Relaxed crystal structures

TlNi2Te3 (P-3m1), relaxed in r2SCAN+rVV10:
{"group": "P-3m1", "cell": {"a": 7.58, "c": 5.745}, "sites": [["Tl", "2d", "1/3", "2/3", 0.3046], ["Ni", "1a", 0, 0, 0], ["Ni", "3e", 0.5, 0, 0], ["Te", "6i", 0.1697, 0.8303, 0.7783]]}

KNiCoTe2 (I-4m2), relaxed in r2SCAN+rVV10:
{"group": "I-4m2", "cell": {"a": 4.04, "c": 14.535}, "sites": [["K", "2a", 0, 0, 0], ["Co", "2c", 0, 0.5, 0.25], ["Ni", "2d", 0, 0.5, 0.75], ["Te", "4e", 0, 0, 0.3544]]}

Cs2Ni3Te4 (Ibam), relaxed in r2SCAN+rVV10:
{"group": "Ibam", "cell": {"a": 6.19, "b": 12.188, "c": 14.099}, "sites": [["Cs", "8j", 0.2508, 0.1258, 0], ["Ni", "4b", 0.5, 0, 0.25], ["Ni", "8g", 0, 0.2517, 0.25], ["Te", "16k", 0.2519, 0.3758, 0.163]]}

NiTiTe2 (P-3m1), relaxed in r2SCAN+rVV10:
{"group": "P-3m1", "cell": {"a": 3.881, "c": 6.189}, "sites": [["Ti", "1a", 0, 0, 0], ["Ni", "1b", 0, 0, 0.5], ["Te", "2d", "1/3", "2/3", 0.2697]]}

NiTiTe2 (P3m1), relaxed in r2SCAN+rVV10:
{"group": "P3m1", "cell": {"a": 4.057, "c": 6.128}, "sites": [["Ti", "1a", 0, 0, 0], ["Ni", "1c", "2/3", "1/3", 0.3265], ["Te", "1b", "1/3", "2/3", 0.2577], ["Te", "1c", "2/3", "1/3", 0.7405]]}

Ni2VTe2 (P4mm), relaxed in r2SCAN:
{"group": "P4mm", "cell": {"a": 3.897, "c": 6.208}, "sites": [["Ni", "2c", 0.5, 0, 0], ["V", "1b", 0.5, 0.5, 0.3099], ["Te", "1a", 0, 0, 0.2877], ["Te", "1b", 0.5, 0.5, 0.7477]]}

CsNi3Te4 (P6/mmm), no spin, relaxed in r2SCAN+rVV10:
{"group": "P6/mmm", "cell": {"a": 6.128, "c": 7.589}, "sites": [["Cs", "1b", 0, 0, 0.5], ["Ni", "3f", 0.5, 0, 0], ["Te", "4h", "1/3", "2/3", 0.2272]]}

Ni3CoV4Te8 (Pm), relaxed in r2SCAN+rVV10:
{"group": "Pm", "cell": {"a": 6.23, "b": 7.788, "c": 7.263, "beta": 89.37}, "sites": [["Co", "1a", 0.149, 0, 0.121], ["Ni", "1a", 0.8737, 0, 0.8876], ["Ni", "1b", 0.6557, 0.5, 0.8886], ["Ni", "1b", 0.3769, 0.5, 0.1251], ["V", "2c", 0.0158, 0.2882, 0.0076], ["V", "2c", 0.5162, 0.2072, 0.0038], ["Te", "2c", 0.2674, 0.2485, 0.3177], ["Te", "2c", 0.7705, 0.2514, 0.6955], ["Te", "1a", 0.7505, 0, 0.2188], ["Te", "1a", 0.278, 0, 0.7924], ["Te", "1b", 0.2595, 0.5, 0.7967], ["Te", "1b", 0.7737, 0.5, 0.2176]]}

Ni3FeV4Te8 (Pm), relaxed in r2SCAN+rVV10:
{"group": "Pm", "cell": {"a": 6.25, "b": 7.847, "c": 7.277, "beta": 89.81}, "sites": [["Fe", "1a", 0.149, 0, 0.121], ["Ni", "1a", 0.8724, 0, 0.8768], ["Ni", "1b", 0.6527, 0.5, 0.8716], ["Ni", "1b", 0.3777, 0.5, 0.1087], ["V", "2c", 0.0175, 0.289, -0.0092], ["V", "2c", 0.5143, 0.2085, -0.0106], ["Te", "2c", 0.269, 0.2557, 0.3074], ["Te", "2c", 0.7663, 0.2503, 0.6822], ["Te", "1a", 0.7449, 0, 0.2041], ["Te", "1a", 0.2724, 0, 0.7782], ["Te", "1b", 0.2572, 0.5, 0.7813], ["Te", "1b", 0.7755, 0.5, 0.1991]]}

CuNi3V4Te8 (Pm), relaxed in r2SCAN+rVV10:
{"group": "Pm", "cell": {"a": 6.252, "b": 7.873, "c": 7.276, "beta": 90.35}, "sites": [["Cu", "1a", 0.158, 0, 0.135], ["Ni", "1a", 0.8736, 0, 0.8947], ["Ni", "1b", 0.6562, 0.5, 0.8747], ["Ni", "1b", 0.3746, 0.5, 0.1095], ["V", "2c", 0.0254, 0.2987, -0.0077], ["V", "2c", 0.5251, 0.2099, 0.0033], ["Te", "2c", 0.2675, 0.2601, 0.311], ["Te", "2c", 0.7665, 0.2461, 0.6918], ["Te", "1a", 0.7467, 0, 0.2175], ["Te", "1a", 0.2696, 0, 0.7955], ["Te", "1b", 0.2619, 0.5, 0.7785], ["Te", "1b", 0.7738, 0.5, 0.2047]]}

Ni3V5Te8 (Pm), relaxed in r2SCAN+rVV10:
{"group": "Pm", "cell": {"a": 6.202, "b": 7.971, "c": 7.286, "beta": 89.81}, "sites": [["V", "1a", 0.163, 0, 0.132], ["Ni", "1a", 0.8647, 0, 0.8709], ["Ni", "1b", 0.6666, 0.5, 0.8663], ["Ni", "1b", 0.367, 0.5, 0.1104], ["V", "2c", 0.0174, 0.2885, -0.0147], ["V", "2c", 0.5092, 0.2183, -0.0126], ["Te", "2c", 0.2622, 0.261, 0.3139], ["Te", "2c", 0.7653, 0.2494, 0.6766], ["Te", "1a", 0.7502, 0, 0.1963], ["Te", "1a", 0.2585, 0, 0.7811], ["Te", "1b", 0.272, 0.5, 0.7787], ["Te", "1b", 0.766, 0.5, 0.1976]]}

Ni4V4SbTe7 (Pm), relaxed in r2SCAN+rVV10:
{"group": "Pm", "cell": {"a": 6.107, "b": 7.861, "c": 7.213, "beta": 89.59}, "sites": [["Ni", "1a", 0.143, 0, 0.12], ["Ni", "1a", 0.8401, 0, 0.8784], ["Ni", "1b", 0.6452, 0.5, 0.8717], ["Ni", "1b", 0.34, 0.5, 0.1187], ["V", "2c", -0.0093, 0.2847, -0.0048], ["V", "2c", 0.4945, 0.2157, -0.0064], ["Te", "2c", 0.2383, 0.2488, 0.3122], ["Te", "2c", 0.7436, 0.2484, 0.6778], ["Sb", "1a", 0.7441, 0, 0.2178], ["Te", "1a", 0.2405, 0, 0.7843], ["Te", "1b", 0.2435, 0.5, 0.7845], ["Te", "1b", 0.7372, 0.5, 0.2082]]}

NiVTe2 (Pmna), relaxed in LDA:
{"group": "Pmna", "cell": {"a": 7.634, "b": 7.055, "c": 5.93}, "sites": [["Ni", "4h", 0, 0.1179, 0.1451], ["V", "4e", 0.2904, 0, 0], ["Te", "4g", 0.25, 0.3182, 0.25], ["Te", "4h", 0, 0.2202, 0.7377]]}
